Relaxed crystal structures

KAlSiO4 (P31c), relaxed in PBE:
{"group": "P31c", "cell": {"a": 5.225, "c": 8.858}, "sites": [["K", "2a", 0, 0, 0], ["Al", "2b", "1/3", "2/3", 0.194], ["Si", "2b", "1/3", "2/3", 0.8118], ["O", "2b", "1/3", "2/3", 0.9962], ["O", "6c", 0.0147, 0.3957, 0.7538]]}

SiO2 (I-42d), relaxed in PBE:
{"group": "I-42d", "cell": {"a": 5.026, "c": 7.375}, "sites": [["Si", "4a", 0, 0, 0], ["O", "8d", 0.0923, 0.25, 0.125]]}

SiO2 (Ama2), relaxed in PBE:
{"group": "Ama2", "cell": {"a": 8.396, "b": 8.888, "c": 5.052}, "sites": [["Si", "8c", 0.0626, 0.1648, 0], ["O", "4a", 0, 0, 0.0938], ["O", "4b", 0.25, 0.1585, 0.9208], ["O", "8c", 0.0392, 0.2828, 0.2426]]}

SiO2 (P-62c), relaxed in PBE:
{"group": "P-62c", "cell": {"a": 8.879, "c": 5.261}, "sites": [["Si", "6h", 0.507, 0.1169, 0.25], ["O", "6h", 0.8085, 0.5257, 0.25], ["O", "6g", 0.4179, 0, 0]]}

SiO2 (P61), relaxed in PBE:
{"group": "P6_1", "cell": {"a": 7.23, "c": 6.844}, "sites": [["Si", "6a", 0.2068, 0.4698, 0], ["O", "6a", 0.957, 0.3027, 0.0427], ["O", "6a", 0.3309, 0.5575, 0.2065]]}
